Relaxed point defects in YOCuTe (P4/nmm)

Each is one defect in a periodic cell, named by the atoms that it adds and removes. Nearby atoms may have rearranged, and its site needn't be the most stable one. Unless it was free, the lattice is the bulk crystal's, which may come from another functional.

O in place of one Y atom (Cu16O17Te16Y15, charge -3), loosely relaxed in r2SCAN:
64
Lattice="-7.9637 -7.9637 0 7.9637 -7.9637 0 0 -7.9637 9.392" pbc="T T T"
O -0.945 -6.969 0.042
O -4.899 -10.97 0.081
O -0.981 -10.967 0.071
O 3.067 -10.926 0.078
O -2.912 -8.987 0.075
O 1.04 -8.966 0.051
O 3.003 -6.966 0.056
O 1.039 -4.969 0.052
O -2.912 -4.948 0.074
O -0.98 -2.966 0.071
O -2.997 -12.945 0.168
O 4.969 -8.949 0.166
O -1.019 -14.928 0.406
Y 1.038 -11.014 1.097
Y 5.028 -10.948 1.149
Y -2.962 -6.967 1.087
Y 1.016 -6.967 1.107
Y 1.036 -2.922 1.101
Y -2.938 -10.95 1.151
Y 4.986 -6.965 1.245
Te -0.85 -9.026 2.929
Te -0.871 -4.925 2.93
Te -0.973 -16.965 3.026
Te -0.988 -12.904 3.033
Te 3.011 -12.935 2.975
Te -4.935 -8.962 2.982
Te 3.014 -8.953 3.049
Te -4.966 -12.934 3.053
Cu 1.86 -14.934 4.089
Cu 5.052 -12.698 4.562
Cu -2.886 -9.193 4.565
Cu -0.807 -6.983 4.567
Cu 0.994 -17.115 4.717
Cu -0.681 -14.938 4.659
Cu 0.982 -12.753 4.717
Cu 5.006 -9.125 4.745
Cu -0.984 -18.908 4.778
Cu -4.895 -14.926 4.844
Cu -6.957 -12.916 4.774
Cu -2.977 -12.781 4.754
Cu -0.992 -10.973 4.788
Cu 3.068 -10.995 4.781
Cu -4.887 -10.895 4.79
Cu 1.037 -8.983 4.773
Te 4.837 -14.932 5.853
Te -2.791 -14.936 6.371
Te 1.047 -18.916 6.513
Te 1.047 -10.947 6.513
Te 0.988 -6.972 6.466
Te 1.097 -14.93 6.59
Te 5.033 -11.027 6.593
Te -2.929 -10.871 6.599
O 5.859 -14.924 7.541
Y -0.955 -16.968 8.395
Y -4.965 -16.881 8.419
Y 3.049 -16.932 8.429
Y -4.966 -12.981 8.42
Y -0.956 -12.895 8.396
Y 3.048 -12.926 8.432
Y -0.943 -21.118 8.578
Y -0.94 -8.738 8.58
O 1.073 -20.748 9.311
O -4.712 -14.931 9.268
O 1.074 -9.115 9.315

O in place of one Cu atom (Cu15O17Te16Y16, charge -1), loosely relaxed in r2SCAN:
64
Lattice="-7.9637 -7.9637 0 7.9637 -7.9637 0 0 -7.9637 9.392" pbc="T T T"
O 1.03 -12.898 0.029
O -0.993 -10.927 0.041
O 0.995 -8.92 0.028
O 4.975 -8.92 0.028
O 2.987 -6.942 0.048
O 0.997 -4.982 0.009
O 4.97 -4.983 0.011
O -3.021 -4.935 0.03
O -0.986 -2.97 0.032
O -0.962 -14.914 0.076
O -6.914 -8.939 0.055
O -3.044 -8.939 0.054
O -1.025 -6.95 0.064
Y 1.166 -14.895 1.126
Y -3.008 -10.95 1.052
Y 1.021 -10.922 1.096
Y 4.948 -10.921 1.089
Y -3.159 -6.935 1.12
Y 0.971 -6.95 1.096
Y 4.994 -6.948 1.097
Y 1.008 -2.985 1.065
O -4.978 -7.636 2.319
Te -0.959 -16.911 2.937
Te -0.988 -12.92 2.934
Te -1.026 -8.937 2.935
Te -1.002 -4.963 2.933
Te -4.981 -12.848 3.05
Te 2.986 -8.773 3.031
Te 2.986 -12.682 3.055
Te -4.977 -9.437 3.188
Cu -2.916 -16.929 4.686
Cu -0.945 -14.923 4.69
Cu -2.88 -12.984 4.726
Cu 0.948 -12.909 4.721
Cu 5.022 -12.915 4.717
Cu -0.949 -10.936 4.661
Cu 6.941 -10.949 4.667
Cu 0.925 -8.948 4.695
Cu -1.039 -6.961 4.694
Cu 0.878 -5.011 4.735
Cu 0.932 -17.007 4.769
Cu 2.99 -10.724 4.809
Cu -2.926 -9.036 4.761
Cu -4.987 -14.779 4.861
Cu -4.979 -11.45 5.215
Te 1.052 -14.94 6.405
Te 4.92 -14.937 6.405
Te 0.863 -18.941 6.527
Te -2.921 -14.945 6.456
Te -2.848 -10.976 6.515
Te 0.961 -10.917 6.488
Te 5.015 -10.925 6.487
Te 0.921 -6.972 6.468
Y -4.975 -16.923 8.293
Y 2.99 -16.859 8.327
Y 2.987 -12.963 8.298
Y -4.974 -12.866 8.283
Y -0.974 -20.92 8.384
Y -1.014 -16.869 8.393
Y -1.013 -12.96 8.373
Y -0.971 -8.905 8.398
O -4.976 -14.86 9.182
O 2.989 -18.843 9.373
O 2.985 -10.973 9.356

O in place of one Cu atom (Cu15O17Te16Y16, charge -3), relaxed in r2SCAN:
64
Lattice="-7.9637 -7.9637 0 7.9637 -7.9637 0 0 -7.9637 9.392" pbc="T T T"
O -2.939 -12.937 0.029
O 1.039 -12.908 0.05
O -4.94 -10.935 0.007
O 1.043 -8.926 0.034
O -4.911 -6.952 0.008
O -0.949 -6.936 0.04
O -0.936 -2.97 0.006
O -0.94 -14.917 0.12
O -6.924 -8.933 0.1
O 3.048 -6.938 0.093
O 1.047 -4.94 0.086
Y 4.968 -10.967 0.975
Y -2.932 -10.911 1.042
Y 1.044 -10.926 1.079
Y 5.031 -6.952 1.13
Y -2.954 -6.94 1.071
Y 1.033 -6.945 1.11
Y 1.046 -2.955 1.119
Y 1.062 -14.908 1.247
Te -4.644 -9.061 2.949
Te -0.962 -8.888 2.928
Te -0.885 -5.033 2.944
Te -4.927 -12.946 2.978
Te 3.195 -12.823 2.973
Te -1.022 -12.626 2.999
Te 6.479 -9.371 3.034
Te 2.889 -8.917 2.985
O 0.587 -15.334 3.244
Cu 0.943 -17.272 3.775
Cu -1.366 -14.958 4.068
Cu 1.287 -13.844 4.287
Cu -6.885 -12.948 4.733
Cu -2.969 -12.87 4.723
Cu -4.982 -10.96 4.728
Cu -0.85 -19.14 4.828
Cu -4.979 -14.882 4.782
Cu 5.134 -12.915 4.751
Cu 3.019 -10.912 4.795
Cu -0.991 -10.755 4.84
Cu -2.834 -8.91 4.829
Cu 0.933 -8.913 4.761
Cu -0.966 -6.96 4.759
Cu 4.689 -8.891 4.893
Te -2.855 -14.863 6.427
Te 1.062 -18.842 6.462
Te 5.023 -14.881 6.495
Te 5.007 -10.959 6.516
Te -2.974 -10.922 6.523
Te 1.026 -10.901 6.496
Te 1.028 -6.929 6.527
Te 1.085 -14.827 6.612
Y -0.91 -16.855 8.302
Y 3.01 -16.829 8.308
Y -4.971 -12.948 8.332
Y -0.878 -12.936 8.322
Y 3.011 -12.946 8.345
Y -0.937 -20.915 8.391
Y -4.963 -16.901 8.364
Y -0.929 -8.916 8.395
O 2.996 -18.882 9.34
O -2.926 -16.882 9.343
O -2.942 -12.946 9.338
O -0.925 -18.871 9.363
O 4.999 -16.882 9.386

O in place of one Cu atom (Cu15O17Te16Y16, charge -2, atomic moments summing to 0.8 μB), loosely relaxed in r2SCAN:
64
Lattice="-7.9637 -7.9637 0 7.9637 -7.9637 0 0 -7.9637 9.392" pbc="T T T"
O -2.937 -12.935 0.031
O 1.04 -12.912 0.032
O -4.939 -10.937 0.005
O 1.042 -8.928 0.03
O -4.915 -6.951 0.001
O -0.949 -6.939 0.047
O -0.933 -2.972 0.007
O -0.938 -14.918 0.107
O -6.923 -8.936 0.092
O 3.045 -6.942 0.084
O 1.048 -4.941 0.087
Y 4.976 -10.965 0.98
Y -2.937 -10.911 1.035
Y 1.05 -10.928 1.066
Y 5.029 -6.954 1.115
Y -2.955 -6.941 1.07
Y 1.035 -6.949 1.109
Y 1.05 -2.959 1.117
Y 1.065 -14.91 1.193
Te -0.946 -8.922 2.94
Te -4.921 -12.938 2.98
Te 3.167 -12.85 2.977
Te -1.005 -12.681 3.033
Te 6.549 -9.305 3.015
Te -4.635 -9.04 2.951
Te 2.935 -8.937 2.977
Te -0.907 -5.03 2.959
O 0.63 -15.315 3.27
Cu 0.981 -17.199 3.888
Cu -1.408 -14.962 4.195
Cu 1.146 -13.771 4.284
Cu -6.889 -12.915 4.721
Cu -2.983 -12.864 4.738
Cu -4.955 -10.934 4.727
Cu -4.971 -14.903 4.756
Cu 5.101 -12.927 4.755
Cu 7.058 -11.155 4.822
Cu 3.011 -10.911 4.777
Cu -2.836 -8.921 4.83
Cu 0.977 -8.939 4.754
Cu -0.983 -6.98 4.756
Cu -0.973 -10.766 4.852
Cu 4.75 -8.915 4.875
Te 1.056 -18.815 6.422
Te -2.885 -14.874 6.443
Te 5.011 -14.892 6.489
Te 5 -10.963 6.513
Te -2.965 -10.928 6.524
Te 1.043 -10.917 6.495
Te 1.028 -6.922 6.499
Te 1.064 -14.824 6.603
Y -0.913 -16.857 8.309
Y 3.013 -16.836 8.304
Y -4.964 -12.944 8.32
Y -0.884 -12.939 8.328
Y 3.011 -12.95 8.344
Y -0.943 -20.914 8.375
Y -4.96 -16.903 8.353
Y -0.932 -8.921 8.382
O 3.003 -18.885 9.339
O -2.928 -16.887 9.348
O -2.944 -12.944 9.345
O -0.927 -18.879 9.366
O 5.002 -16.887 9.384

Te in place of one Y atom (Cu16O16Te17Y15, charge +1), loosely relaxed in r2SCAN:
64
Lattice="-7.9637 -7.9637 0 7.9637 -7.9637 0 0 -7.9637 9.392" pbc="T T T"
O -1.002 -10.942 0.014
O -2.988 -8.964 0.017
O 0.997 -8.956 0.019
O -7.016 -8.909 0.044
O -0.998 -6.967 0.03
O 2.981 -6.968 0.013
O -2.987 -4.976 0.004
O 0.995 -4.987 0.014
O 4.995 -5.004 0.006
O 2.976 -2.985 0.004
O -0.905 -14.973 0.083
Y 4.961 -10.958 1.049
Y -2.991 -10.95 1.068
Y 1 -10.958 1.077
Y -3.017 -6.964 1.083
Y 0.984 -6.975 1.094
Y 4.914 -6.967 1.101
Y 0.997 -3.03 1.09
Te 0.75 -15.132 1.196
Te -5.019 -8.952 2.944
Te -0.985 -16.89 2.975
Te -0.965 -12.993 2.965
Te -4.953 -12.93 2.966
Te 3.01 -12.899 2.953
Te -1.011 -8.976 2.974
Te 3.013 -8.945 2.972
Te -0.986 -4.944 2.964
Cu 0.987 -16.987 4.72
Cu -4.991 -14.92 4.737
Cu 2.997 -14.914 4.68
Cu -2.973 -12.988 4.699
Cu 1.022 -12.901 4.685
Cu 4.946 -12.942 4.688
Cu -0.918 -10.965 4.726
Cu 2.999 -10.973 4.727
Cu -4.984 -10.922 4.717
Cu 0.991 -8.971 4.683
Cu -3.04 -8.922 4.675
Cu -1.011 -6.963 4.682
Cu 1.016 -5.004 4.697
Cu -0.928 -18.959 4.751
Cu -3.035 -16.857 4.756
Cu -1.076 -14.951 4.751
Te 0.992 -14.931 6.412
Te -2.966 -10.949 6.407
Te 5.021 -10.925 6.433
Te 1.019 -18.93 6.464
Te -2.997 -14.913 6.492
Te 4.99 -14.92 6.464
Te 1.024 -10.945 6.483
Te 0.971 -6.988 6.451
Y -0.969 -20.865 8.317
Y -4.957 -16.902 8.332
Y -0.99 -16.914 8.347
Y 2.983 -16.919 8.322
Y -0.992 -12.955 8.335
Y 2.991 -12.945 8.326
Y -1.031 -9.016 8.253
Y -5.011 -12.971 8.361
O 0.965 -20.854 9.359
O 2.997 -18.898 9.388
O 4.993 -16.898 9.385
O -4.958 -14.955 9.365
O -0.98 -10.943 9.39

Te in place of one Y atom (Cu16O16Te17Y15, charge -1), relaxed in r2SCAN:
64
Lattice="-7.9637 -7.9637 0 7.9637 -7.9637 0 0 -7.9637 9.392" pbc="T T T"
Y -2.989 -10.971 0.985
Y 0.996 -10.948 1.021
Y 4.974 -10.935 0.985
Y -2.986 -6.971 1.015
Y 0.987 -6.971 1.032
Y 4.971 -6.971 1.018
Y 0.997 -2.995 1.021
Te 1.185 -14.935 2.439
Te -0.991 -8.949 2.935
Te -0.987 -4.995 2.937
Te -1.064 -16.969 2.957
Te -4.962 -12.958 2.959
Te -1.063 -12.903 2.958
Te 3.08 -12.738 2.973
Te -4.883 -9.167 2.972
Te 3 -8.95 2.959
Cu 2.99 -14.931 4.598
Cu 0.986 -17.074 4.684
Cu -3.017 -16.889 4.748
Cu -4.994 -14.936 4.722
Cu -1.162 -14.937 4.707
Cu 5.023 -12.977 4.714
Cu 0.988 -12.791 4.687
Cu 6.986 -10.99 4.695
Cu -0.979 -10.921 4.697
Cu -2.946 -8.927 4.713
Cu 0.975 -8.932 4.675
Cu -0.978 -6.974 4.707
Cu 0.98 -5.011 4.678
Cu -3.016 -12.977 4.75
Cu -5.025 -11.09 4.826
Cu 2.936 -10.814 4.827
Te 0.939 -14.933 6.386
Te 4.921 -14.935 6.402
Te 4.994 -10.956 6.421
Te -2.971 -10.945 6.422
Te 0.956 -18.942 6.464
Te -3.02 -14.935 6.485
Te 0.955 -10.927 6.466
Te 0.978 -6.973 6.455
Y -1.003 -16.929 8.309
Y 2.982 -16.923 8.292
Y -1.003 -12.94 8.308
Y 2.982 -12.946 8.292
Y -0.923 -20.975 8.395
Y -5.036 -16.87 8.381
Y -5.036 -12.999 8.38
Y -0.923 -8.895 8.396
O 1.005 -20.73 9.306
O -4.789 -14.934 9.282
O 6.799 -14.935 9.31
O 1.005 -9.139 9.307
O -1.005 -18.896 9.383
O 3.002 -18.877 9.359
O -2.964 -16.948 9.386
O 0.99 -16.911 9.365
O 4.945 -16.928 9.358
O -0.993 -14.934 9.369
O 2.97 -14.935 9.366
O 0.99 -12.958 9.366
O -2.964 -12.921 9.385
O 4.945 -12.941 9.358
O -1.005 -10.975 9.384
O 3.002 -10.993 9.359

Te in place of one Y atom (Cu16O16Te17Y15, charge -5), loosely relaxed in r2SCAN:
64
Lattice="-7.9637 -7.9637 0 7.9637 -7.9637 0 0 -7.9637 9.392" pbc="T T T"
O -2.864 -8.936 0.039
O 1.052 -8.898 0.039
O -0.927 -6.917 0.038
O 3.063 -10.865 0.102
O -0.97 -10.829 0.052
O 5.017 -8.97 0.102
O 3.062 -6.923 0.089
O -2.9 -4.907 0.09
O 1.037 -4.899 0.087
O -1.005 -2.95 0.088
O -2.942 -12.788 0.172
O -4.835 -10.9 0.156
Y 5.232 -6.927 1.025
Y 1.028 -2.722 1.005
Y 1.027 -10.926 1.091
Y -2.964 -6.939 1.079
Y 1.052 -6.91 1.104
Te 0.366 -15.522 1.203
Y -2.906 -10.859 1.21
Y 5.036 -10.893 1.178
Te 2.922 -13.004 2.746
Te -5.025 -12.972 3.032
Te -1.074 -12.928 2.988
Te -4.988 -9.008 2.951
Te -0.907 -8.895 3.016
Te 2.985 -8.906 2.982
Te -0.953 -5.005 2.985
Te -1.271 -17.23 3.542
Cu 2.783 -14.918 4.512
Cu 1.007 -13.091 4.499
Cu 4.847 -12.949 4.488
Cu 2.991 -11.074 4.483
Cu -3.015 -9.176 4.585
Cu 1.028 -16.856 4.705
Cu -0.83 -14.938 4.677
Cu -3.031 -12.816 4.691
Cu -1.22 -10.963 4.654
Cu -4.88 -10.94 4.681
Cu -4.965 -14.942 4.814
Cu -7.001 -12.964 4.801
Cu 1.05 -8.937 4.858
Cu -0.955 -6.944 4.878
Cu 6.885 -11.362 5.107
Cu 4.583 -9.031 5.086
Te 4.755 -15.011 6.132
Te 0.938 -11.162 6.16
Te 1.081 -18.84 6.448
Te -2.862 -14.844 6.436
Te 4.78 -11.136 6.534
Te 1.049 -6.937 6.529
Te 1.048 -14.891 6.558
Te -2.993 -10.931 6.609
Y -0.938 -20.792 8.328
Y -4.858 -16.863 8.306
Y -0.909 -8.857 8.322
Y -0.923 -16.862 8.359
Y 3.095 -16.868 8.423
Y -4.962 -12.927 8.448
Y -0.94 -12.842 8.415
Y 3.071 -12.861 8.518
O 6.274 -14.776 8.564
O 1.137 -9.597 8.571
O 1.015 -20.595 9.209
O -4.672 -14.917 9.2

Y in place of one O atom (Cu16O15Te16Y17, charge +3), loosely relaxed in r2SCAN:
64
Lattice="-7.9637 -7.9637 0 7.9637 -7.9637 0 0 -7.9637 9.392" pbc="T T T"
O -2.902 -12.988 0
O -0.917 -10.987 0.023
O -2.912 -9.018 0.043
O 5.062 -8.911 0
O -0.962 -6.968 0.021
O -2.913 -4.917 0.04
O -0.917 -2.949 0.022
O -4.873 -11.075 0.078
O 3.091 -10.823 0.076
O 1.032 -8.947 0.05
O 3.028 -6.968 0.086
O 1.031 -4.989 0.051
Y 1.071 -10.95 1.057
Y -2.953 -6.967 1.054
Y 5.077 -6.968 1.069
Y 1.071 -2.986 1.058
Y -2.888 -11.013 1.169
Y 5.075 -10.887 1.168
Y 1.009 -6.968 1.155
Y 0.899 -14.935 1.845
Te -4.899 -12.957 2.948
Te 2.98 -12.927 2.86
Te -1.063 -9.064 2.947
Te -4.98 -8.973 2.86
Te 3.064 -8.94 2.949
Te -1.061 -4.872 2.944
Te -1.045 -16.896 3.071
Te -1.043 -12.97 3.074
Cu -1.82 -6.969 4.192
Cu -6.888 -12.681 4.524
Cu 1.075 -9.216 4.525
Cu 2.886 -14.93 4.646
Cu -0.778 -18.896 4.719
Cu 1.093 -16.947 4.682
Cu 1.095 -12.914 4.688
Cu 4.769 -12.939 4.722
Cu -0.771 -10.971 4.719
Cu 3.062 -10.959 4.674
Cu -4.9 -10.94 4.674
Cu -3.196 -8.96 4.725
Cu -3.118 -16.812 4.819
Cu -3.121 -13.054 4.821
Cu 2.795 -6.966 4.82
Cu -1.278 -14.935 4.867
Te 0.388 -6.967 5.739
Te 0.871 -14.933 6.399
Te 5.124 -10.967 6.375
Te -2.838 -10.935 6.376
Te 1.135 -18.885 6.478
Te 4.815 -14.932 6.476
Te 1.136 -10.976 6.483
Te -3.266 -14.934 6.629
Y -4.677 -17.31 8.233
Y -4.677 -12.551 8.23
Y -1.042 -20.797 8.26
Y -1.042 -9.065 8.261
Y -0.919 -16.921 8.372
Y 3.014 -16.842 8.356
Y -6.636 -14.93 8.371
Y 3.014 -13.02 8.357
Y -0.918 -12.942 8.372
O 1.162 -20.911 9.197
O -6.802 -16.912 9.202
O -0.735 -22.895 9.35

Y in place of one Te atom (Cu16O16Te15Y17, charge +1), relaxed in r2SCAN:
64
Lattice="-7.9637 -7.9637 0 7.9637 -7.9637 0 0 -7.9637 9.392" pbc="T T T"
O 0.919 -12.945 0.038
O 2.757 -10.842 0.025
O -1.27 -6.976 0.002
O 2.807 -3.082 0.049
O 0.919 -1.018 0
O -2.971 -12.938 0.074
O -1.039 -10.968 0.141
O -3.225 -9.05 0.086
O -3.238 -4.887 0.084
O -1.047 -2.994 0.069
Y 0.896 -6.982 0.881
Y 0.918 -14.958 1.035
Y -3.197 -6.969 1.102
Y 4.982 -7.012 1.104
Y -3.141 -11.004 1.179
Y 4.842 -10.839 1.163
Y 0.886 -2.867 1.217
Y 0.902 -11.119 1.294
Te -1.091 -8.996 2.806
Te -0.979 -5.028 2.761
Te -1.079 -16.963 2.933
Te -5.015 -12.956 2.92
Te 3.036 -12.858 2.936
Te -5.136 -8.927 2.92
Te 2.84 -8.894 2.874
Te -0.699 -13.204 3.2
Cu 1.431 -14.711 4.047
Cu -0.597 -6.967 4.406
Cu -2.91 -12.963 4.5
Cu 6.702 -11.077 4.506
Cu -1.171 -10.964 4.484
Cu 4.95 -9.015 4.613
Cu 0.842 -4.849 4.639
Cu -4.57 -14.936 4.655
Cu 0.74 -9.073 4.669
Cu -5.132 -11.152 4.754
Cu 4.777 -12.951 4.866
Cu 2.841 -10.472 4.886
Cu -3.527 -9.01 5.001
Cu 1.933 -16.86 5.351
Cu 2.258 -12.811 5.45
Cu 3.13 -14.917 5.799
Te 0.685 -18.845 6.34
Te 5.532 -14.972 6.327
Te 1.268 -6.959 6.28
Te -2.557 -14.969 6.353
Te -3.089 -11.083 6.405
Te 0.709 -11.019 6.37
Te 4.864 -10.929 6.463
Y 0.589 -14.829 6.835
Y 3.01 -16.937 8.23
Y -5.109 -16.983 8.319
Y 3.059 -12.951 8.32
Y -5.123 -12.871 8.333
Y -1.037 -8.996 8.337
Y -1.034 -20.891 8.383
Y -1.294 -17.037 8.453
Y -1.331 -12.85 8.46
O 0.841 -16.361 8.57
O 0.859 -13.417 8.665
O 4.948 -16.939 9.34
O -5.082 -14.937 9.312
O 3.027 -14.949 9.373
O 6.936 -14.95 9.369

Y in place of one Te atom (Cu16O16Te15Y17, charge +3), loosely relaxed in r2SCAN:
64
Lattice="-7.9637 -7.9637 0 7.9637 -7.9637 0 0 -7.9637 9.392" pbc="T T T"
O -3.026 -8.95 0.038
O -3.026 -4.988 0.038
O -2.952 -12.954 0.064
O -0.985 -10.964 0.058
O 2.984 -10.968 0.059
O -4.98 -10.935 0.061
O 1.001 -8.921 0.097
O 5.012 -8.948 0.062
O -0.986 -6.969 0.131
O 2.987 -6.969 0.12
O 1.001 -5.017 0.097
O -0.984 -2.975 0.058
Y 1.002 -14.933 1.009
Y -2.987 -10.951 1.135
Y 0.996 -10.974 1.135
Y 4.977 -10.951 1.134
Y -3.034 -6.969 1.119
Y 5.021 -6.969 1.144
Y 0.995 -2.964 1.136
Y 1.002 -6.969 1.235
Te 3.129 -12.817 2.84
Te -4.833 -9.08 2.841
Te -1.14 -17.061 2.858
Te -1.14 -12.801 2.858
Te -4.982 -12.949 3.124
Te -0.984 -8.935 3.118
Te 2.983 -8.946 3.124
Te -0.982 -4.998 3.117
Cu -0.288 -14.931 3.937
Cu 2.274 -14.931 3.94
Cu 0.998 -17.04 4.209
Cu 0.998 -12.823 4.211
Cu 4.966 -12.824 4.747
Cu -1.016 -18.883 4.781
Cu -2.986 -12.829 4.779
Cu -6.969 -12.62 4.832
Cu -1.012 -10.978 4.781
Cu 3.004 -10.993 4.777
Cu -4.959 -10.907 4.778
Cu 0.997 -9.277 4.831
Cu -2.997 -9.074 4.753
Cu 4.976 -9.069 4.781
Cu -1.441 -6.969 4.823
Cu -4.595 -14.93 4.86
Te -2.136 -14.934 6.222
Te 4.142 -14.933 6.227
Y 1 -14.934 6.314
Te 0.996 -6.969 6.313
Te 0.998 -18.334 6.433
Te 0.998 -11.53 6.433
Te 4.977 -10.962 6.554
Te -2.986 -10.94 6.554
Y -4.98 -16.946 8.344
Y -4.979 -12.921 8.343
Y -0.994 -20.886 8.359
Y -0.993 -8.98 8.359
Y 3.048 -16.956 8.52
Y -1.044 -16.949 8.526
Y -1.044 -12.917 8.526
Y 3.047 -12.911 8.52
O -4.967 -14.933 9.328
O 6.959 -14.933 9.35
O 0.996 -20.884 9.358
O 0.996 -8.981 9.359

Y in place of one Te atom (Cu16O16Te15Y17, charge -1), relaxed in r2SCAN:
64
Lattice="-7.9637 -7.9637 0 7.9637 -7.9637 0 0 -7.9637 9.392" pbc="T T T"
O -1.039 -10.99 0.048
O 3.008 -6.969 0.017
O -1.037 -2.947 0.048
O -3.141 -9.006 0.061
O -3.14 -4.931 0.061
Y 0.942 -6.969 1.047
Y 1.013 -14.932 1.108
Y 0.961 -10.988 1.086
Y -3.092 -6.969 1.097
Y 5.012 -6.968 1.099
Y 0.962 -2.945 1.088
Y -3.077 -11.022 1.164
Y 4.888 -10.879 1.163
Te -0.972 -8.962 2.771
Te -0.971 -4.971 2.77
Te -0.929 -16.941 2.876
Te -5.043 -12.951 2.93
Te -0.928 -12.918 2.879
Te 3.007 -12.902 2.875
Te -4.955 -8.996 2.876
Te 2.921 -8.95 2.931
Cu -0.407 -6.968 4.342
Cu 0.005 -14.934 4.371
Cu -4.317 -14.933 4.543
Cu -2.934 -12.795 4.472
Cu 6.807 -11.01 4.541
Cu -1.166 -10.886 4.543
Cu 5.031 -9.107 4.471
Cu -7.127 -12.752 4.676
Cu -5.204 -11.001 4.699
Cu 2.76 -10.9 4.702
Cu 0.836 -9.15 4.677
Cu 1.664 -16.578 5.148
Cu 1.666 -13.288 5.147
Cu 4.096 -12.965 5.321
Cu -3.872 -8.936 5.322
Cu 3.063 -14.932 6.143
Te 5.669 -14.936 6.125
Te -2.319 -14.933 6.211
Te 1.487 -6.968 6.189
Te 0.728 -18.781 6.372
Te -3.106 -11.077 6.419
Te 0.727 -11.087 6.372
Te 4.861 -10.824 6.418
Y 0.625 -14.932 7.146
Y -1.003 -20.926 8.328
Y -5.049 -16.961 8.321
Y 3.069 -16.926 8.294
Y -5.05 -12.904 8.322
Y 3.069 -12.939 8.293
Y -1.003 -8.939 8.328
Y -1.252 -17.059 8.427
Y -1.252 -12.805 8.428
O 0.923 -16.67 8.977
O 0.923 -13.2 8.971
O -5.011 -14.932 9.327
O -1.117 -14.933 9.277
O -0.964 -22.896 9.387
O 0.969 -20.9 9.37
O 2.904 -18.864 9.388
O 4.994 -16.904 9.376
O 4.994 -12.959 9.376
O 2.904 -11.001 9.387
O 0.97 -8.963 9.369

Y in place of one Te atom (Cu16O16Te15Y17, charge +2, atomic moments summing to 0.6 μB), loosely relaxed in r2SCAN:
64
Lattice="-7.9637 -7.9637 0 7.9637 -7.9637 0 0 -7.9637 9.392" pbc="T T T"
O -2.965 -12.968 0.032
O -0.969 -10.963 0.024
O 2.97 -10.958 0.023
O -4.993 -10.943 0.024
O -3.011 -8.937 0.009
O 4.999 -8.932 0.031
O -3.011 -5 0.011
O -0.969 -2.974 0.025
O 0.998 -8.953 0.266
O -0.998 -6.968 0.27
O 3.001 -6.968 0.277
O 0.998 -4.983 0.265
Y 1.007 -14.931 0.952
Y -2.987 -10.951 1.051
Y 1 -11.002 1.145
Y 4.977 -10.948 1.051
Y -3.054 -6.969 1.129
Y 0.999 -2.934 1.145
Y 5.047 -6.968 1.151
Y 1.002 -6.968 1.344
Te 3.189 -12.775 2.835
Te -4.776 -9.125 2.835
Te -1.196 -17.102 2.853
Te -1.194 -12.759 2.854
Te -4.974 -12.933 3.161
Te 2.989 -8.964 3.161
Te -0.994 -8.945 3.157
Te -0.994 -4.988 3.159
Cu -0.281 -14.931 3.723
Cu 2.269 -14.932 3.731
Cu 0.999 -17.042 4.091
Cu 1.001 -12.822 4.093
Cu -1.034 -18.888 4.819
Cu -2.992 -12.838 4.826
Cu 4.968 -12.836 4.809
Cu -1.031 -10.976 4.82
Cu 3.018 -10.994 4.818
Cu -4.943 -10.911 4.819
Cu -2.996 -9.067 4.804
Cu 4.968 -9.061 4.826
Cu -1.471 -6.969 4.849
Cu -4.562 -14.93 4.869
Cu -6.97 -12.593 4.856
Cu 0.994 -9.313 4.855
Y 0.993 -14.933 6.128
Te -2.15 -14.934 6.241
Te 4.137 -14.935 6.241
Te 0.998 -6.972 6.301
Te 0.995 -18.26 6.397
Te 0.995 -11.609 6.399
Te 4.976 -10.96 6.583
Te -2.986 -10.941 6.582
Y -1.005 -20.884 8.331
Y -4.964 -16.948 8.318
Y -4.964 -12.916 8.317
Y -1.005 -8.981 8.332
Y -0.963 -16.881 8.571
Y 2.965 -16.876 8.556
Y -0.964 -12.983 8.572
Y 2.966 -12.988 8.556
O 0.999 -20.889 9.329
O -4.963 -14.932 9.305
O 6.963 -14.932 9.329
O 0.999 -8.975 9.331

Y in place of one Te atom (Cu16O16Te15Y17, charge -2, atomic moments summing to 0.8 μB), relaxed in r2SCAN:
64
Lattice="-7.9637 -7.9637 0 7.9637 -7.9637 0 0 -7.9637 9.392" pbc="T T T"
O -0.973 -14.932 0
O -1.042 -11 0.031
O -1.042 -2.937 0.032
O -3.135 -9 0.052
O -3.134 -4.937 0.052
Y 1.011 -14.932 1.115
Y -3.077 -11.016 1.139
Y 0.953 -10.969 1.058
Y 4.887 -10.885 1.139
Y -3.073 -6.969 1.082
Y 0.929 -6.969 1.072
Y 4.989 -6.968 1.077
Y 0.954 -2.966 1.058
Te -0.976 -8.971 2.778
Te -0.975 -4.962 2.778
Te -0.937 -16.938 2.875
Te -5.027 -12.956 2.91
Te -0.936 -12.925 2.876
Te 3.007 -12.903 2.874
Te -4.958 -8.997 2.872
Te 2.94 -8.945 2.913
Cu -0.397 -6.968 4.343
Cu 0.01 -14.932 4.427
Cu -2.929 -12.809 4.498
Cu 5.04 -9.084 4.503
Cu -4.304 -14.931 4.56
Cu 6.815 -10.995 4.553
Cu -1.155 -10.901 4.553
Cu -5.199 -11.01 4.691
Cu 2.764 -10.892 4.692
Cu 0.843 -9.14 4.659
Cu 0.842 -4.798 4.661
Cu 1.653 -16.593 5.187
Cu 1.653 -13.274 5.187
Cu 4.069 -12.963 5.35
Cu -3.895 -8.941 5.347
Cu 3.066 -14.933 6.121
Te 5.68 -14.936 6.118
Te -2.32 -14.93 6.22
Te 1.514 -6.97 6.179
Te 0.747 -18.837 6.387
Te -3.095 -11.072 6.418
Te 0.745 -11.032 6.384
Te 4.869 -10.829 6.416
Y 0.651 -14.932 7.246
Y -1.006 -20.932 8.323
Y -5.048 -16.953 8.314
Y 3.047 -16.935 8.28
Y -5.048 -12.912 8.315
Y 3.046 -12.93 8.279
Y -1.006 -8.933 8.324
Y -1.251 -17.061 8.381
Y -1.251 -12.803 8.382
O 0.916 -16.713 9.031
O 0.915 -13.152 9.03
O -5.009 -14.932 9.33
O -1.099 -14.932 9.271
O 0.968 -20.909 9.369
O 2.906 -18.881 9.372
O 4.979 -16.9 9.359
O 2.974 -14.932 9.376
O 4.979 -12.964 9.358
O 2.906 -10.984 9.371
O 0.969 -8.955 9.369
